Relaxed surfaces of GaRhO3 (C2/m)

Miller indices refer to the conventional cell with roughly a = 12.5 Å, b = 3.1 Å, c = 5.9 Å, beta = 103.4°. A slab's termination, or an adsorbate's site, needn't be the most stable one. Unless it was free, the lattice is the bulk crystal's, which may come from another functional.

A (100) slab (4 Ga, 12 O and 4 Rh atoms), relaxed in r2SCAN:
20
Lattice="3.118 0 0 0 5.8442 0 0 0 24.5264" pbc="T T F"
O 0 3.35 7.243
O 0 0.116 7.254
Rh 1.559 4.655 7.378
Ga 0 1.737 8.159
O 1.559 1.724 9.149
O 1.559 4.632 9.355
Ga 0 4.758 10.321
Rh 1.559 1.771 11.17
O 0 0.48 11.278
O 0 3.147 11.308
O 1.559 1.94 13.218
O 1.559 4.607 13.249
Rh 0 3.316 13.356
Ga 1.559 0.329 14.205
O 0 0.455 15.171
O 0 3.363 15.377
Ga 1.559 3.35 16.368
Rh 0 0.432 17.148
O 1.559 1.737 17.283
O 1.559 4.971 17.273

A (100) slab with OH added as an adsorbate (8 Ga, 1 H, 25 O and 8 Rh atoms, net moment 1 μB), relaxed in r2SCAN with the first 20 atoms held:
42
Lattice="-6.2359 0 0 -3.118 -5.8442 0 0 0 24.5264" pbc="T T F"
O -6.236 -5.728 6.004
O -3.118 -5.728 6.004
O -6.236 -2.495 5.993
O -3.118 -2.495 5.993
Rh -4.677 -1.189 6.128
Rh -1.559 -1.189 6.128
Ga -6.236 -4.107 6.909
Ga -3.118 -4.107 6.909
O -7.795 -4.12 7.899
O -4.677 -4.12 7.899
O -4.677 -1.212 8.105
O -1.559 -1.212 8.105
Ga -6.236 -1.086 9.071
Ga -3.118 -1.086 9.071
Rh -7.795 -4.073 9.92
Rh -4.677 -4.073 9.92
O -6.236 -5.364 10.028
O -3.118 -5.364 10.028
O -6.236 -2.697 10.058
O -3.118 -2.697 10.058
O -7.792 -3.904 11.965
O -4.679 -3.906 11.97
O -4.674 -1.242 12.008
O -1.561 -1.241 11.995
Rh -6.236 -2.532 12.104
Rh -3.116 -2.53 12.103
Ga -7.817 -5.512 12.96
Ga -4.661 -5.52 12.961
O -6.24 -5.394 13.916
O -3.121 -5.41 13.933
O -6.238 -2.508 14.13
O -3.103 -2.478 14.129
Ga -4.671 -2.494 15.082
Ga -1.553 -2.5 15.128
Rh -6.222 -5.416 15.884
O -4.684 -0.842 15.949
Rh -3.108 -5.413 16.019
O -4.651 -4.136 15.955
O -1.565 -0.884 16.028
O -7.777 -4.094 16.076
O -3.144 -5.408 17.898
H -8.692 -4.781 18.172

A (100) slab (8 Ga, 24 O and 8 Rh atoms), relaxed in HSE06+D4 with the first 20 atoms held:
40
Lattice="-6.2359 0 0 -3.118 -5.8442 0 0 0 24.5264" pbc="T T F"
O -6.236 -5.728 6.004
O -3.118 -5.728 6.004
O -6.236 -2.495 5.993
O -3.118 -2.495 5.993
Rh -4.677 -1.189 6.128
Rh -1.559 -1.189 6.128
Ga -6.236 -4.107 6.909
Ga -3.118 -4.107 6.909
O -7.795 -4.12 7.899
O -4.677 -4.12 7.899
O -4.677 -1.212 8.105
O -1.559 -1.212 8.105
Ga -6.236 -1.086 9.071
Ga -3.118 -1.086 9.071
Rh -7.795 -4.073 9.92
Rh -4.677 -4.073 9.92
O -6.236 -5.364 10.028
O -3.118 -5.364 10.028
O -6.236 -2.697 10.058
O -3.118 -2.697 10.058
O -7.795 -3.897 11.942
O -4.677 -3.897 11.942
O -4.677 -1.266 11.99
O -1.559 -1.266 11.99
Rh -6.236 -2.539 12.078
Rh -3.118 -2.539 12.078
Ga -7.795 -5.524 12.892
Ga -4.677 -5.524 12.892
O -6.236 -5.4 13.849
O -3.118 -5.4 13.849
O -6.236 -2.498 14.07
O -3.118 -2.498 14.07
Ga -4.677 -2.498 15.042
Ga -1.559 -2.498 15.042
Rh -6.236 -5.409 15.793
Rh -3.118 -5.409 15.793
O -7.795 -4.119 15.93
O -4.677 -4.119 15.93
O -4.677 -0.854 15.891
O -1.559 -0.854 15.891

A (100) slab with OH added as an adsorbate (8 Ga, 1 H, 25 O and 8 Rh atoms, net moment 1 μB), relaxed in HSE06+D4 with the first 20 atoms held:
42
Lattice="-6.2359 0 0 -3.118 -5.8442 0 0 0 24.5264" pbc="T T F"
O -6.236 -5.728 6.004
O -3.118 -5.728 6.004
O -6.236 -2.495 5.993
O -3.118 -2.495 5.993
Rh -4.677 -1.189 6.128
Rh -1.559 -1.189 6.128
Ga -6.236 -4.107 6.909
Ga -3.118 -4.107 6.909
O -7.795 -4.12 7.899
O -4.677 -4.12 7.899
O -4.677 -1.212 8.105
O -1.559 -1.212 8.105
Ga -6.236 -1.086 9.071
Ga -3.118 -1.086 9.071
Rh -7.795 -4.073 9.92
Rh -4.677 -4.073 9.92
O -6.236 -5.364 10.028
O -3.118 -5.364 10.028
O -6.236 -2.697 10.058
O -3.118 -2.697 10.058
O -7.794 -3.896 11.939
O -4.678 -3.898 11.943
O -4.676 -1.27 11.996
O -1.561 -1.269 11.984
Rh -6.237 -2.543 12.074
Rh -3.116 -2.54 12.074
Ga -7.816 -5.521 12.894
Ga -4.664 -5.528 12.896
O -6.241 -5.403 13.841
O -3.121 -5.418 13.86
O -6.241 -2.521 14.073
O -3.105 -2.492 14.072
Ga -4.673 -2.499 15.007
Ga -1.554 -2.506 15.052
Rh -6.222 -5.42 15.78
O -4.649 -4.153 15.845
O -4.69 -0.837 15.84
Rh -3.111 -5.417 15.906
O -1.562 -0.868 15.901
O -7.781 -4.119 15.962
O -3.153 -5.405 17.758
H -8.679 -4.815 18.042
